Relaxed structures from a DFT study of Mo on Al's site in AlN (P63mc)

They can include metastable forms and reference structures, such as a clean host or a free molecule. Learned potentials proposed many of the starting structures, and made any amorphous part.

A periodic cell (Al149MoN150, charge +1, net moment 2 μB), relaxed in DD-r2SCAN (23.6% exact exchange):
300
Lattice="15.468 0 0 -7.734 13.3956 0 0 0 14.8518" pbc="T T T"
Al 0.008 1.792 0.001
Al 3.092 1.788 0
Al 6.176 1.792 0.001
Al 9.239 1.84 0.016
Al 12.413 1.84 0.016
Al -1.541 4.477 0.002
Al 1.547 4.464 0
Al 4.637 4.464 0
Al 7.725 4.477 0.002
Al 10.826 4.478 0.001
Al -3.096 7.145 -0.001
Al -0.008 7.132 0.002
Al 3.092 7.134 0.001
Al 6.192 7.132 0.002
Al 9.281 7.145 -0.001
Al -4.642 9.822 -0.001
Al -1.559 9.818 0.001
Al 1.519 9.762 0.016
Al 4.665 9.762 0.016
Al 7.743 9.818 0.001
Al -6.175 12.504 0.002
Al -3.109 12.504 0.002
Al -0.067 12.511 0.016
Al 6.252 12.511 0.016
N -0.002 1.786 1.89
N 3.092 1.786 1.89
N 6.187 1.786 1.89
N 9.277 1.79 1.893
N 12.375 1.79 1.893
N -1.547 4.466 1.892
N 1.546 4.465 1.89
N 4.639 4.465 1.89
N 7.732 4.466 1.892
N 10.826 4.465 1.891
N -3.095 7.144 1.89
N -0.002 7.144 1.892
N 3.092 7.146 1.89
N 6.186 7.144 1.892
N 9.279 7.144 1.89
N -4.642 9.824 1.89
N -1.548 9.824 1.891
N 1.544 9.82 1.893
N 4.641 9.82 1.893
N 7.732 9.824 1.891
N -6.188 12.503 1.892
N -3.096 12.503 1.892
N -0.005 12.503 1.893
N 3.092 12.503 1.885
N 6.19 12.503 1.893
Al 1.547 0.894 2.477
Al 4.637 0.894 2.477
Al 7.728 0.896 2.486
Al 10.826 0.911 2.485
Al 13.924 0.896 2.486
Al 0 3.574 2.477
Al 3.092 3.572 2.476
Al 6.184 3.574 2.477
Al 9.278 3.581 2.484
Al 12.374 3.581 2.484
Al 1.545 6.249 2.477
Al 4.639 6.249 2.477
Al -1.549 6.252 2.479
Al 7.734 6.252 2.479
Al 10.826 6.254 2.476
Al -3.097 8.929 2.476
Al -0.008 8.925 2.484
Al 3.092 8.925 2.486
Al 6.193 8.925 2.484
Al 9.282 8.929 2.476
Al -4.642 11.608 2.479
Al -1.557 11.606 2.484
Al 1.53 11.601 2.485
Al 4.654 11.601 2.485
Al 7.741 11.606 2.484
N 1.545 0.893 4.366
N 4.639 0.893 4.366
N 7.734 0.892 4.373
N 10.826 0.89 4.368
N 13.918 0.892 4.373
N -0.001 3.572 4.366
N 3.092 3.572 4.366
N 6.186 3.572 4.366
N 9.28 3.571 4.371
N 12.373 3.571 4.371
N -1.548 6.252 4.367
N 1.546 6.252 4.366
N 4.639 6.252 4.366
N 7.733 6.252 4.367
N 10.826 6.251 4.366
N -3.095 8.931 4.366
N 0 8.932 4.371
N 3.092 8.932 4.373
N 6.185 8.932 4.371
N 9.279 8.931 4.366
N -4.642 11.61 4.367
N -1.547 11.61 4.371
N 1.548 11.611 4.368
N 4.637 11.611 4.368
N 7.731 11.61 4.371
Al 0.001 1.788 4.953
Al 3.092 1.787 4.951
Al 6.183 1.788 4.953
Al 9.279 1.787 4.959
Al 12.373 1.787 4.959
Al -1.546 4.466 4.953
Al 1.546 4.465 4.951
Al 4.638 4.465 4.951
Al 7.731 4.466 4.953
Al 10.826 4.468 4.954
Al -3.095 7.145 4.951
Al -0.001 7.143 4.953
Al 3.092 7.142 4.953
Al 6.186 7.143 4.953
Al 9.28 7.145 4.951
Al -4.642 9.823 4.951
Al -1.55 9.822 4.954
Al 1.545 9.823 4.959
Al 4.64 9.823 4.959
Al 7.735 9.822 4.954
Al -6.187 12.504 4.953
Al -3.096 12.504 4.953
Al -0.002 12.503 4.959
Al 3.092 12.503 4.963
Al 6.187 12.503 4.959
N -0.001 1.786 6.842
N 3.092 1.787 6.841
N 6.186 1.786 6.842
N -1.548 4.465 6.842
N 1.546 4.465 6.841
N 4.639 4.465 6.841
N 7.732 4.465 6.842
N 10.826 4.466 6.843
N -3.095 7.145 6.841
N -0.001 7.144 6.842
N 3.092 7.144 6.842
N 6.185 7.144 6.842
N 9.28 7.145 6.841
N -4.642 9.823 6.841
N -1.549 9.823 6.843
N 7.733 9.823 6.843
N -6.189 12.503 6.842
N -3.095 12.503 6.842
N 9.283 1.784 6.851
N 12.37 1.784 6.851
N 1.545 9.827 6.851
N 4.639 9.827 6.851
N 0.002 12.501 6.851
N 3.092 12.503 6.855
N 6.183 12.501 6.851
Al 1.547 0.894 7.425
Al 4.638 0.894 7.425
Al 7.729 0.895 7.425
Al 10.826 0.892 7.44
Al 13.923 0.895 7.425
Al 0 3.573 7.425
Al 3.092 3.572 7.425
Al 6.185 3.573 7.425
Al 9.279 3.576 7.425
Al 12.373 3.576 7.425
Al 4.639 6.25 7.425
Al -1.549 6.252 7.424
Al 1.545 6.25 7.425
Al 7.733 6.252 7.424
Al 10.826 6.253 7.425
Al -3.096 8.93 7.425
Al -0.005 8.929 7.425
Al 3.092 8.927 7.425
Al 6.189 8.929 7.425
Al 9.281 8.93 7.425
Al -4.642 11.609 7.424
Al -1.552 11.608 7.425
Al 1.546 11.61 7.44
Al 4.638 11.61 7.44
Al 7.736 11.608 7.425
N 1.546 0.894 9.316
N 4.638 0.894 9.316
N 7.729 0.895 9.316
N 10.826 0.888 9.345
N 13.923 0.895 9.316
N -0.001 3.573 9.316
N 3.092 3.572 9.316
N 6.185 3.573 9.316
N 9.279 3.576 9.315
N 12.373 3.576 9.315
N -1.549 6.252 9.315
N 1.545 6.251 9.316
N 4.639 6.251 9.316
N 7.734 6.252 9.315
N 10.826 6.252 9.316
N -3.096 8.93 9.316
N -0.004 8.929 9.315
N 3.092 8.926 9.316
N 6.189 8.929 9.315
N 9.28 8.93 9.316
N -4.642 11.609 9.315
N -1.551 11.608 9.315
N 1.55 11.612 9.345
N 4.635 11.612 9.345
N 7.736 11.608 9.315
Al 0.004 1.789 9.899
Al 3.092 1.787 9.899
Al 6.181 1.789 9.899
Al 9.268 1.795 9.892
Al 12.384 1.795 9.892
Al -1.546 4.468 9.897
Al 1.546 4.465 9.899
Al 4.638 4.465 9.899
Al 7.73 4.468 9.897
Al 10.826 4.469 9.898
Al -3.095 7.145 9.899
Al -0.003 7.141 9.897
Al 3.092 7.139 9.899
Al 6.187 7.141 9.897
Al 9.28 7.145 9.899
Al -4.642 9.823 9.899
Al -1.551 9.822 9.898
Al 1.543 9.81 9.892
Al 4.641 9.81 9.892
Al 7.736 9.822 9.898
Al -6.185 12.504 9.897
Al -3.099 12.504 9.897
Al -0.015 12.508 9.892
Al 3.092 12.503 9.924
Al 6.199 12.508 9.892
N 0.001 1.788 11.793
N 3.092 1.787 11.791
N 6.183 1.788 11.793
N 9.266 1.797 11.784
N 12.386 1.797 11.784
N -1.544 4.468 11.788
N 1.546 4.465 11.791
N 4.638 4.465 11.791
N 7.729 4.468 11.788
N 10.826 4.466 11.791
N -3.095 7.144 11.79
N -0.002 7.14 11.788
N 3.092 7.141 11.793
N 6.186 7.14 11.788
N 9.279 7.144 11.79
N -4.642 9.824 11.79
N -1.549 9.823 11.791
N 1.542 9.807 11.784
N 4.642 9.807 11.784
N 7.733 9.823 11.791
N -6.184 12.505 11.788
N -3.099 12.505 11.788
N -0.017 12.509 11.784
N 6.202 12.509 11.784
N 3.092 12.503 11.89
Al 10.826 0.95 12.324
Al 1.496 11.581 12.324
Al 4.688 11.581 12.324
Al 1.549 0.894 12.374
Al 4.636 0.894 12.374
Al 7.725 0.898 12.371
Al 13.928 0.898 12.371
Al 0.001 3.575 12.374
Al 3.092 3.572 12.374
Al 6.184 3.575 12.374
Al 9.273 3.587 12.371
Al 12.379 3.587 12.371
Al 1.544 6.248 12.374
Al 4.64 6.248 12.374
Al -1.549 6.252 12.373
Al 7.734 6.252 12.373
Al 10.826 6.255 12.374
Al -3.098 8.929 12.374
Al -0.011 8.918 12.371
Al 3.092 8.921 12.371
Al 6.196 8.918 12.371
Al 9.282 8.929 12.374
Al -4.642 11.609 12.373
Al -1.564 11.607 12.371
Al 7.749 11.607 12.37
N 10.826 1.017 14.236
N 1.439 11.548 14.236
N 4.746 11.548 14.236
N 1.546 0.892 14.267
N 4.638 0.892 14.267
N 7.736 0.891 14.268
N 13.917 0.891 14.268
N -0.002 3.573 14.267
N 3.092 3.572 14.266
N 6.186 3.573 14.267
N 9.272 3.595 14.263
N 12.38 3.595 14.263
N -1.55 6.253 14.264
N 1.544 6.251 14.267
N 4.64 6.251 14.267
N 7.735 6.253 14.264
N 10.826 6.255 14.265
N -3.098 8.929 14.265
N -0.017 8.914 14.263
N 3.092 8.934 14.268
N 6.201 8.914 14.263
N 9.283 8.929 14.265
N -4.642 11.607 14.264
N -1.571 11.605 14.263
N 7.755 11.605 14.263
Mo 3.092 12.503 14.684

A periodic cell (Al149MoN150, net moment 1 μB), relaxed in DD-r2SCAN (23.6% exact exchange):
300
Lattice="15.468 0 0 -7.734 13.3956 0 0 0 14.8518" pbc="T T T"
Al -0.002 1.788 -0.001
Al 3.092 1.787 -0.001
Al 6.187 1.787 -0.001
Al 9.28 1.788 -0.001
Al 12.373 1.787 0.001
Al -1.542 4.459 0.001
Al 1.547 4.463 -0.001
Al 4.639 4.464 -0.001
Al 7.732 4.463 -0.001
Al 10.82 4.459 0.001
Al 3.094 7.143 -0.001
Al 6.184 7.143 -0.001
Al -6.196 12.514 -0.001
Al 0.006 12.514 -0.001
Al 3.094 12.504 0
Al 6.184 12.505 0
N -4.831 9.913 1.839
N -1.36 9.912 1.839
N -0.003 1.786 1.89
N 3.093 1.785 1.892
N 6.185 1.785 1.892
N 9.281 1.786 1.89
N 12.373 1.783 1.891
N -1.533 4.436 1.889
N 10.811 4.437 1.889
N 1.549 4.462 1.892
N 4.639 4.463 1.891
N 7.73 4.462 1.892
N -3.094 6.959 1.86
N 0 7.142 1.893
N 3.095 7.142 1.892
N 6.183 7.142 1.892
N 9.279 7.143 1.893
N 1.584 9.826 1.888
N 4.639 9.825 1.889
N 7.693 9.826 1.888
N -6.209 12.529 1.889
N -3.095 12.492 1.892
N 0.018 12.529 1.889
N 3.097 12.506 1.89
N 6.181 12.506 1.89
Mo -3.097 9 2.163
Al 1.539 0.905 2.48
Al 4.639 0.893 2.476
Al 7.739 0.905 2.479
Al 10.827 0.894 2.475
Al 13.919 0.894 2.475
Al 0.006 3.562 2.479
Al 3.095 3.571 2.476
Al 6.184 3.571 2.476
Al 9.272 3.562 2.479
Al 12.373 3.569 2.474
Al -1.53 6.208 2.494
Al 1.55 6.246 2.477
Al 4.639 6.247 2.476
Al 7.728 6.246 2.477
Al 10.809 6.208 2.494
Al 0.068 8.924 2.496
Al 3.109 8.928 2.48
Al 6.169 8.928 2.48
Al 9.209 8.923 2.496
Al 1.553 11.613 2.474
Al 4.639 11.611 2.475
Al 7.725 11.613 2.475
Al -4.673 11.653 2.494
Al -1.517 11.652 2.493
N 1.544 0.896 4.371
N 4.639 0.892 4.367
N 7.734 0.895 4.37
N 10.826 0.894 4.367
N 13.92 0.894 4.367
N 0.001 3.57 4.371
N 3.093 3.571 4.367
N 6.185 3.571 4.367
N 9.277 3.57 4.371
N 12.373 3.572 4.368
N -1.54 6.244 4.375
N 1.547 6.25 4.368
N 4.639 6.249 4.367
N 10.818 6.244 4.375
N 7.731 6.25 4.368
N -3.095 8.934 4.366
N 0.01 8.929 4.375
N 3.096 8.929 4.371
N 6.182 8.929 4.371
N 9.268 8.929 4.375
N -4.648 11.619 4.372
N -1.542 11.619 4.372
N 1.547 11.61 4.367
N 4.639 11.609 4.367
N 7.731 11.61 4.368
Al -3.095 7.156 4.925
Al -4.631 9.821 4.935
Al -1.559 9.821 4.934
Al -0.003 1.786 4.955
Al 3.092 1.786 4.952
Al 6.186 1.786 4.952
Al 9.281 1.786 4.955
Al 12.373 1.786 4.951
Al -1.548 4.462 4.957
Al 1.547 4.464 4.953
Al 4.639 4.464 4.952
Al 7.732 4.464 4.953
Al 10.826 4.462 4.957
Al 0 7.143 4.958
Al 3.093 7.143 4.953
Al 6.185 7.143 4.953
Al 9.278 7.143 4.958
Al 1.55 9.826 4.959
Al 4.639 9.824 4.955
Al 7.728 9.826 4.959
Al -6.194 12.505 4.958
Al -3.095 12.501 4.956
Al 0.004 12.505 4.958
Al 3.094 12.504 4.951
Al 6.184 12.504 4.951
N -0.002 1.786 6.845
N 3.093 1.786 6.842
N 6.185 1.786 6.842
N 9.28 1.786 6.845
N 12.373 1.786 6.842
N -1.548 4.464 6.847
N 1.546 4.465 6.843
N 4.639 4.465 6.842
N 7.732 4.465 6.843
N 10.826 4.464 6.847
N -3.095 7.143 6.834
N 0 7.144 6.848
N 3.093 7.144 6.843
N 6.185 7.144 6.843
N 9.278 7.144 6.848
N -4.644 9.824 6.838
N -1.546 9.824 6.838
N 1.548 9.825 6.848
N 4.639 9.824 6.845
N 7.73 9.825 6.848
N -6.19 12.504 6.847
N -3.095 12.501 6.846
N 0 12.504 6.847
N 3.093 12.504 6.842
N 6.185 12.504 6.842
Al 1.545 0.894 7.427
Al 4.639 0.893 7.426
Al 7.733 0.894 7.427
Al 10.827 0.893 7.427
Al 13.919 0.893 7.427
Al -0.001 3.572 7.427
Al 3.093 3.572 7.427
Al 6.185 3.572 7.427
Al 9.279 3.572 7.427
Al 12.373 3.571 7.428
Al -1.553 6.253 7.424
Al 1.546 6.251 7.427
Al 4.639 6.25 7.427
Al 7.732 6.251 7.427
Al 10.831 6.253 7.424
Al -3.095 8.93 7.415
Al -0.004 8.933 7.426
Al 3.093 8.929 7.427
Al 6.185 8.929 7.427
Al 9.282 8.933 7.426
Al -4.643 11.605 7.426
Al -1.547 11.605 7.426
Al 1.548 11.611 7.428
Al 4.639 11.611 7.427
Al 7.73 11.611 7.428
N 1.546 0.894 9.317
N 4.639 0.894 9.315
N 7.732 0.894 9.317
N 10.827 0.893 9.317
N 13.919 0.893 9.317
N -0.001 3.573 9.317
N 3.093 3.572 9.317
N 6.185 3.572 9.317
N 9.279 3.573 9.317
N 12.373 3.571 9.317
N -1.551 6.253 9.32
N 1.547 6.25 9.316
N 4.639 6.25 9.317
N 7.731 6.25 9.316
N 10.829 6.253 9.32
N -3.095 8.931 9.316
N -0.003 8.933 9.321
N 3.093 8.929 9.317
N 6.185 8.929 9.317
N 9.281 8.933 9.321
N -4.643 11.607 9.321
N -1.547 11.607 9.321
N 1.548 11.611 9.317
N 4.639 11.61 9.317
N 7.73 11.611 9.317
Al -0.002 1.787 9.9
Al 3.093 1.787 9.901
Al 6.186 1.787 9.901
Al 9.28 1.787 9.9
Al 12.373 1.787 9.902
Al -1.549 4.465 9.898
Al 1.546 4.465 9.901
Al 4.639 4.465 9.901
Al 7.732 4.465 9.901
Al 10.827 4.465 9.898
Al -3.095 7.15 9.907
Al 0 7.143 9.895
Al 3.093 7.143 9.901
Al 6.185 7.143 9.901
Al 9.278 7.143 9.895
Al -4.638 9.821 9.908
Al -1.552 9.821 9.908
Al 1.547 9.825 9.897
Al 4.639 9.824 9.9
Al 7.731 9.825 9.897
Al -6.191 12.504 9.897
Al -3.095 12.504 9.895
Al 0.001 12.504 9.897
Al 3.093 12.504 9.902
Al 6.185 12.504 9.902
N -0.003 1.787 11.79
N 3.092 1.787 11.791
N 6.186 1.787 11.791
N 9.281 1.787 11.79
N 12.373 1.787 11.793
N -1.549 4.464 11.788
N 1.546 4.465 11.791
N 4.639 4.465 11.792
N 7.732 4.465 11.791
N 10.827 4.464 11.788
N 0.003 7.141 11.784
N 3.093 7.144 11.791
N 6.185 7.144 11.791
N 9.275 7.141 11.784
N -3.095 7.154 11.811
N -4.636 9.82 11.813
N -1.554 9.82 11.813
N 1.55 9.826 11.786
N 4.639 9.825 11.789
N 7.728 9.826 11.786
N -6.193 12.505 11.787
N -3.095 12.507 11.784
N 0.003 12.505 11.787
N 3.093 12.504 11.792
N 6.185 12.504 11.792
Al 1.544 0.896 12.373
Al 4.639 0.895 12.376
Al 7.734 0.896 12.373
Al 10.827 0.894 12.376
Al 13.919 0.894 12.376
Al -0.001 3.572 12.373
Al 3.092 3.572 12.376
Al 6.186 3.572 12.376
Al 9.279 3.572 12.374
Al 12.373 3.573 12.376
Al -1.541 6.248 12.369
Al 1.548 6.25 12.375
Al 7.731 6.25 12.376
Al 10.819 6.248 12.369
Al 4.639 6.251 12.376
Al -3.095 8.93 12.415
Al 0.01 8.925 12.363
Al 3.095 8.93 12.373
Al 6.183 8.93 12.373
Al 9.268 8.925 12.363
Al -4.643 11.621 12.364
Al -1.547 11.621 12.364
Al 1.547 11.611 12.374
Al 4.639 11.61 12.376
Al 7.731 11.611 12.374
N 0.021 8.923 14.246
N 9.257 8.923 14.246
N -4.647 11.632 14.249
N -1.543 11.632 14.249
N 1.544 0.899 14.263
N 4.639 0.894 14.268
N 7.734 0.899 14.263
N 10.826 0.894 14.267
N 13.92 0.894 14.267
N 0.002 3.57 14.263
N 3.093 3.572 14.267
N 6.185 3.572 14.267
N 9.276 3.57 14.263
N 12.373 3.574 14.268
N -1.533 6.243 14.253
N 1.549 6.249 14.268
N 4.639 6.249 14.267
N 7.729 6.249 14.268
N 10.812 6.243 14.253
N 3.098 8.928 14.262
N 6.18 8.928 14.262
N 1.547 11.61 14.267
N 4.639 11.61 14.267
N 7.731 11.61 14.267
N -3.095 8.934 14.375
Al -3.095 7.086 14.848
Al 0.002 7.143 14.85
Al 9.276 7.143 14.85
Al 1.559 9.823 14.85
Al 7.719 9.823 14.85
Al -4.702 9.859 14.815
Al -1.488 9.858 14.816
Al -3.095 12.503 14.849
Al 4.639 9.824 14.85

A periodic cell (Al149MoN150, charge -1, net moment 4 μB), relaxed in DD-r2SCAN (23.6% exact exchange):
300
Lattice="15.468 0 0 -7.734 13.3956 0 0 0 14.8518" pbc="T T T"
Al 3.09 1.788 0.002
Al 6.177 1.788 0
Al 9.244 1.826 0.006
Al 12.377 1.786 0.005
Al -1.542 4.471 0.005
Al 1.546 4.462 0.002
Al 4.633 4.462 0.002
Al 7.718 4.479 0.007
Al -3.094 7.144 0
Al -0.005 7.133 0.004
Al 3.089 7.136 0
Al 6.19 7.125 0.007
Al 9.278 7.144 -0.001
Al -4.642 9.825 0
Al 4.656 9.773 0.005
Al -6.181 12.505 0.005
Al -3.106 12.506 0.004
Al 6.187 12.506 0.005
N -0.001 1.786 1.893
N 3.091 1.788 1.894
N 6.183 1.787 1.894
N 9.271 1.799 1.903
N 12.378 1.8 1.906
N -1.543 4.47 1.898
N 1.546 4.464 1.894
N 4.636 4.463 1.894
N 7.725 4.47 1.9
N 10.825 4.468 1.894
N -3.094 7.145 1.893
N -0.001 7.139 1.898
N 3.092 7.141 1.894
N 6.186 7.136 1.9
N 9.278 7.144 1.893
N -4.641 9.824 1.893
N -1.548 9.824 1.893
N 1.543 9.816 1.898
N 4.646 9.81 1.903
N 7.734 9.821 1.894
N -6.182 12.505 1.898
N -3.099 12.505 1.898
N -0.01 12.505 1.898
N 6.2 12.5 1.906
N 3.098 12.506 2.05
Al 1.544 0.893 2.476
Al 4.638 0.894 2.476
Al 7.735 0.891 2.477
Al 10.827 0.905 2.488
Al 13.914 0.89 2.477
Al -0.002 3.571 2.476
Al 3.091 3.572 2.477
Al 6.183 3.572 2.477
Al 9.277 3.578 2.478
Al 12.374 3.578 2.476
Al 4.637 6.25 2.477
Al -1.548 6.253 2.478
Al 1.545 6.25 2.476
Al 7.733 6.252 2.481
Al 10.826 6.252 2.473
Al -3.093 8.932 2.473
Al -0.001 8.929 2.474
Al 3.092 8.934 2.477
Al 6.189 8.926 2.478
Al 9.28 8.931 2.473
Al -4.641 11.61 2.478
Al -1.549 11.611 2.474
Al 1.541 11.607 2.48
Al 4.649 11.605 2.488
Al 7.738 11.608 2.476
N 1.546 0.894 4.368
N 4.637 0.894 4.368
N 7.731 0.894 4.373
N 10.826 0.912 4.389
N 13.921 0.894 4.374
N -0.001 3.573 4.368
N 3.092 3.572 4.369
N 6.184 3.573 4.369
N 9.277 3.579 4.372
N 12.375 3.58 4.371
N 1.545 6.25 4.368
N 4.639 6.249 4.369
N -1.549 6.253 4.37
N 7.734 6.253 4.371
N 10.827 6.254 4.366
N -3.095 8.93 4.366
N -0.004 8.928 4.369
N 3.093 8.929 4.373
N 6.19 8.926 4.372
N 9.282 8.93 4.366
N -4.641 11.608 4.37
N -1.552 11.609 4.369
N 1.533 11.603 4.382
N 4.655 11.6 4.388
N 7.74 11.608 4.371
Al -0.001 1.786 4.949
Al 6.185 1.786 4.949
Al -1.547 4.468 4.95
Al 10.826 4.469 4.949
Al -0.002 7.145 4.95
Al 3.092 7.144 4.949
Al -1.549 9.824 4.948
Al 7.736 9.822 4.949
Al -6.186 12.503 4.95
Al -3.095 12.503 4.95
Al 3.094 12.504 4.926
Al 3.092 1.786 4.951
Al 9.279 1.791 4.955
Al 12.373 1.792 4.954
Al 1.545 4.465 4.951
Al 4.638 4.465 4.951
Al 7.731 4.467 4.951
Al -3.095 7.146 4.95
Al 6.186 7.143 4.951
Al 9.281 7.146 4.951
Al -4.641 9.823 4.95
Al 1.543 9.824 4.953
Al 4.643 9.821 4.955
Al -0.003 12.501 4.953
Al 6.191 12.501 4.954
N 0.002 1.788 6.839
N 3.092 1.787 6.841
N 6.182 1.788 6.838
N 9.278 1.79 6.848
N 12.374 1.79 6.847
N -1.546 4.468 6.84
N 1.546 4.465 6.841
N 4.638 4.465 6.841
N 7.73 4.467 6.841
N 10.826 4.47 6.839
N -3.095 7.146 6.842
N -0.001 7.144 6.84
N 3.092 7.14 6.838
N 6.186 7.142 6.841
N 9.28 7.145 6.843
N -4.641 9.823 6.842
N -1.55 9.823 6.839
N 1.544 9.823 6.846
N 4.641 9.821 6.848
N 7.736 9.822 6.839
N -6.186 12.503 6.84
N -3.096 12.503 6.84
N -0.003 12.502 6.846
N 3.093 12.503 6.833
N 6.189 12.502 6.847
Al 1.546 0.893 7.425
Al 4.638 0.893 7.425
Al 7.729 0.895 7.419
Al 10.826 0.889 7.424
Al 13.923 0.895 7.42
Al -0.001 3.573 7.425
Al 3.092 3.572 7.426
Al 6.185 3.573 7.425
Al 9.28 3.577 7.422
Al 12.373 3.577 7.423
Al -1.548 6.252 7.426
Al 1.545 6.251 7.425
Al 4.639 6.251 7.425
Al 7.733 6.252 7.426
Al 10.827 6.252 7.428
Al -3.094 8.931 7.428
Al -0.003 8.93 7.423
Al 3.091 8.927 7.419
Al 6.19 8.929 7.422
Al 9.28 8.931 7.428
Al -4.641 11.61 7.426
Al -1.549 11.608 7.423
Al 1.551 11.613 7.425
Al 4.635 11.612 7.424
Al 7.736 11.608 7.423
N 1.546 0.892 9.314
N 4.637 0.893 9.314
N 7.724 0.896 9.302
N 10.825 0.889 9.323
N 13.925 0.897 9.304
N -0.002 3.574 9.314
N 3.091 3.572 9.316
N 6.184 3.573 9.314
N 9.279 3.581 9.308
N 12.372 3.58 9.309
N 1.544 6.25 9.314
N 4.639 6.25 9.314
N -1.549 6.253 9.315
N 7.734 6.252 9.314
N 10.827 6.253 9.319
N -3.095 8.931 9.319
N -0.005 8.929 9.31
N 3.091 8.922 9.302
N 6.193 8.926 9.308
N 9.281 8.93 9.319
N -4.641 11.609 9.315
N -1.552 11.607 9.31
N 1.553 11.614 9.324
N 4.635 11.611 9.323
N 7.738 11.606 9.309
Al 0 1.787 9.899
Al 3.091 1.785 9.902
Al 6.183 1.787 9.9
Al 9.269 1.793 9.882
Al 12.38 1.792 9.887
Al -1.549 4.467 9.902
Al 1.544 4.465 9.902
Al 4.638 4.465 9.901
Al 7.732 4.467 9.9
Al 10.826 4.465 9.905
Al -3.094 7.145 9.905
Al -0.002 7.145 9.902
Al 3.091 7.142 9.9
Al 6.186 7.143 9.9
Al 9.279 7.145 9.905
Al -4.641 9.824 9.905
Al -1.546 9.825 9.905
Al 1.547 9.817 9.89
Al 4.639 9.811 9.882
Al 7.732 9.824 9.905
Al -6.188 12.502 9.902
Al -3.095 12.502 9.902
Al -0.006 12.507 9.89
Al 3.095 12.504 9.935
Al 6.194 12.506 9.887
N 0.005 1.79 11.785
N 3.091 1.787 11.791
N 6.177 1.79 11.788
N 9.252 1.805 11.755
N 12.39 1.801 11.762
N -1.545 4.469 11.789
N 1.545 4.464 11.791
N 4.636 4.464 11.791
N 7.726 4.469 11.787
N 10.825 4.464 11.796
N -3.095 7.145 11.794
N -0.002 7.141 11.789
N 3.091 7.135 11.788
N 6.186 7.137 11.787
N 9.279 7.144 11.795
N -4.641 9.824 11.794
N -1.546 9.825 11.795
N 1.547 9.804 11.765
N 4.641 9.791 11.755
N 7.731 9.824 11.796
N -6.184 12.504 11.789
N -3.098 12.504 11.789
N -0.017 12.514 11.765
N 6.206 12.51 11.762
N 3.101 12.508 11.869
Al 10.817 0.96 12.348
Al 4.691 11.568 12.348
Al 1.545 0.893 12.377
Al 4.637 0.893 12.377
Al 7.729 0.896 12.371
Al 13.921 0.894 12.368
Al -0.002 3.572 12.377
Al 3.09 3.571 12.376
Al 6.183 3.573 12.377
Al 9.27 3.577 12.384
Al 12.378 3.573 12.389
Al 1.544 6.249 12.377
Al 4.638 6.249 12.377
Al -1.547 6.251 12.38
Al 7.731 6.25 12.379
Al 10.826 6.25 12.382
Al -3.093 8.932 12.382
Al 0.003 8.927 12.385
Al 3.092 8.926 12.371
Al 6.185 8.92 12.384
Al 9.278 8.932 12.382
Al -4.641 11.611 12.38
Al -1.549 11.615 12.385
Al 1.505 11.587 12.371
Al 7.736 11.614 12.389
N 10.789 1.184 14.175
N 4.87 11.433 14.176
N 1.345 11.494 14.192
N 1.551 0.897 14.269
N 4.63 0.897 14.269
N 7.712 0.903 14.26
N 13.939 0.905 14.251
N 0.004 3.575 14.269
N 3.09 3.571 14.268
N 6.176 3.575 14.27
N 9.246 3.618 14.271
N 12.396 3.599 14.275
N 1.544 6.242 14.269
N 4.637 6.242 14.27
N -1.548 6.25 14.269
N 7.732 6.251 14.269
N 10.827 6.254 14.271
N -3.096 8.93 14.271
N -0.016 8.895 14.272
N 3.09 8.907 14.26
N 6.209 8.879 14.271
N 9.282 8.93 14.271
N -4.643 11.611 14.27
N -1.586 11.615 14.272
N 7.767 11.616 14.275
Al 0.001 1.788 14.849
Al 10.826 4.458 14.848
Al -1.542 9.827 14.847
Al 1.537 9.811 14.85
Al 7.726 9.827 14.848
Mo 3.188 12.561 14.784
Al -0.016 12.502 14.85
